Relaxed structures: F-43m AlP(110) on Pa-3 RuS2(100)

3 cells of AlP(110) on 2 of RuS2(100), with [001] along [010]; the film is strained by +2.8% and −3.1% in the plane and −0.4% along its normal. The learned potential PET-MAD placed the film on the substrate, for up to three pairs of terminations. DFT then relaxed up to 6 Å on each side of the interface, with the rest of the substrate held and the rest of the film rigid, and the same atoms of each slab alone.

The interface (30 Al, 30 P, 32 Ru and 64 S atoms), relaxed in r2SCAN+rVV10:
156
Lattice="5.6178 0 0 0 11.2356 0 0 0 53.76" pbc="T T F"
S 4.988 0.564 6.865
S 3.441 3.375 6.87
S 4.988 6.182 6.865
S 3.441 8.993 6.87
Ru 5.586 2.696 7.567
Ru 2.845 5.503 7.569
Ru 5.586 8.313 7.567
Ru 2.845 11.121 7.569
S 2.179 2.099 8.072
S 0.631 4.908 8.074
S 2.179 7.717 8.072
S 0.631 10.526 8.074
S 4.995 2.156 9.637
S 3.435 4.965 9.64
S 4.995 7.774 9.637
S 3.435 10.583 9.64
Ru 2.824 2.804 10.28
Ru 5.607 5.613 10.28
Ru 2.824 8.422 10.28
Ru 5.607 11.231 10.28
S 2.17 0.631 10.921
S 0.641 3.44 10.92
S 2.17 6.249 10.921
S 0.641 9.058 10.92
S 4.989 0.629 12.464
S 3.438 3.438 12.464
S 4.989 6.247 12.464
S 3.438 9.055 12.464
Ru 2.809 0 13.092
Ru 0 2.809 13.092
Ru 2.809 5.618 13.092
Ru 0 8.427 13.092
S 2.18 2.18 13.721
S 0.629 4.989 13.721
S 2.18 7.798 13.721
S 0.629 10.607 13.721
S 4.989 2.18 15.273
S 3.438 4.989 15.273
S 4.989 7.798 15.273
S 3.438 10.607 15.273
Ru 0 0 15.901
Ru 2.809 2.809 15.901
Ru 0 5.618 15.901
Ru 2.809 8.427 15.901
S 2.18 0.629 16.53
S 0.629 3.438 16.53
S 2.18 6.247 16.53
S 0.629 9.055 16.53
S 4.989 0.629 18.081
S 3.438 3.438 18.081
S 4.989 6.247 18.081
S 3.438 9.055 18.081
Ru 2.809 0 18.71
Ru 0 2.809 18.71
Ru 2.809 5.618 18.71
Ru 0 8.427 18.71
S 2.18 2.18 19.339
S 0.629 4.989 19.339
S 2.18 7.798 19.339
S 0.629 10.607 19.339
S 4.989 2.18 20.89
S 3.438 4.989 20.89
S 4.989 7.798 20.89
S 3.438 10.607 20.89
Ru 0 0 21.519
Ru 2.809 2.809 21.519
Ru 0 5.618 21.519
Ru 2.809 8.427 21.519
S 2.18 0.629 22.148
S 0.629 3.438 22.148
S 2.18 6.247 22.148
S 0.629 9.055 22.148
S 4.993 0.629 23.678
S 3.437 3.431 23.699
S 4.986 6.246 23.714
S 3.44 9.06 23.695
Ru 0.004 2.807 24.347
Ru 5.613 8.417 24.314
Ru 2.813 11.233 24.295
Ru 2.818 5.608 24.369
S 2.183 2.183 24.949
S 0.643 10.59 24.894
S 0.641 4.98 25.01
S 2.179 7.797 24.984
S 4.98 2.107 26.525
S 3.487 4.919 26.494
S 4.968 7.817 26.515
S 3.411 10.644 26.49
Ru 0 11.219 27.076
Ru 2.82 2.745 27.16
Ru 5.596 5.588 27.181
Ru 2.785 8.476 27.183
S 2.089 0.599 27.697
S 0.701 3.454 27.734
S 2.292 6.372 27.833
S 0.628 9.089 27.755
Al 4.778 0.299 29.363
P 3.86 5.994 29.41
P 3.398 9.559 29.445
P 3.51 2.325 29.479
Al 5.09 3.917 29.613
Al 5.076 8.057 29.587
P 0.679 0.319 31.302
Al 2.16 2.159 31.365
P 0.876 4.131 31.442
Al 2.347 5.952 31.387
P 0.849 7.758 31.429
Al 2.146 9.709 31.381
Al 5.037 0.325 33.289
P 3.595 2.189 33.278
Al 5.04 4.054 33.32
P 3.65 5.941 33.325
Al 5.036 7.826 33.321
P 3.597 9.693 33.28
P 0.817 0.314 35.227
Al 2.241 2.187 35.227
P 0.817 4.06 35.227
Al 2.241 5.932 35.227
P 0.817 7.805 35.227
Al 2.241 9.677 35.227
Al 5.05 0.314 37.151
P 3.626 2.187 37.151
Al 5.05 4.059 37.151
P 3.626 5.932 37.151
Al 5.05 7.804 37.151
P 3.626 9.677 37.151
P 0.817 0.314 39.075
Al 2.241 2.187 39.075
P 0.817 4.06 39.075
Al 2.241 5.932 39.075
P 0.817 7.805 39.075
Al 2.241 9.677 39.075
Al 5.05 0.314 40.999
P 3.626 2.187 40.999
Al 5.05 4.059 40.999
P 3.626 5.932 40.999
Al 5.05 7.804 40.999
P 3.626 9.677 40.999
P 0.795 0.317 42.936
Al 2.226 2.189 42.895
P 0.795 4.062 42.936
Al 2.226 5.934 42.895
P 0.795 7.807 42.936
Al 2.226 9.68 42.895
P 3.624 2.187 44.821
P 3.624 5.932 44.821
P 3.624 9.677 44.821
Al 5.048 0.313 44.915
Al 5.048 4.058 44.915
Al 5.048 7.804 44.915
Al 1.824 2.185 46.296
Al 1.824 5.93 46.296
Al 1.824 9.675 46.296
P 0.673 0.311 46.924
P 0.673 4.057 46.924
P 0.673 7.802 46.924

The strained slab of F-43m AlP(110) alone (30 Al and 30 P atoms), relaxed in r2SCAN+rVV10:
60
Lattice="5.6178 0 0 0 11.2356 0 0 0 30.72" pbc="T T F"
P 3.8 2.132 6.531
P 3.8 5.877 6.531
P 3.8 9.622 6.531
Al 4.961 0.259 7.158
Al 4.961 4.004 7.159
Al 4.961 7.749 7.158
Al 2.565 2.132 8.542
Al 2.565 5.877 8.542
Al 2.565 9.623 8.542
P 1.135 0.26 8.642
P 1.136 4.005 8.642
P 1.136 7.75 8.642
P 3.913 2.133 10.533
P 3.913 5.878 10.533
P 3.913 9.623 10.533
Al 5.351 0.26 10.574
Al 5.351 4.005 10.574
Al 5.351 7.751 10.574
P 1.129 0.259 12.479
Al 2.553 2.131 12.479
P 1.129 4.005 12.479
Al 2.553 5.877 12.479
P 1.129 7.75 12.479
Al 2.553 9.622 12.479
Al 5.362 0.259 14.403
P 3.938 2.132 14.403
Al 5.362 4.004 14.403
P 3.938 5.877 14.403
Al 5.362 7.749 14.403
P 3.938 9.622 14.403
P 1.129 0.259 16.326
Al 2.553 2.131 16.327
P 1.129 4.005 16.326
Al 2.553 5.877 16.327
P 1.129 7.75 16.326
Al 2.553 9.622 16.327
Al 5.362 0.259 18.25
P 3.938 2.132 18.25
Al 5.362 4.004 18.25
P 3.938 5.877 18.25
Al 5.362 7.749 18.25
P 3.938 9.622 18.25
Al 2.538 2.134 20.147
Al 2.538 5.879 20.147
Al 2.538 9.624 20.147
P 1.107 0.262 20.187
P 1.107 4.007 20.187
P 1.107 7.752 20.187
P 3.937 2.131 22.073
P 3.937 5.877 22.073
P 3.937 9.622 22.073
Al 5.36 0.258 22.167
Al 5.36 4.003 22.167
Al 5.36 7.749 22.167
Al 2.136 2.13 23.548
Al 2.136 5.875 23.548
Al 2.136 9.62 23.548
P 0.985 0.256 24.176
P 0.985 4.002 24.176
P 0.985 7.747 24.176
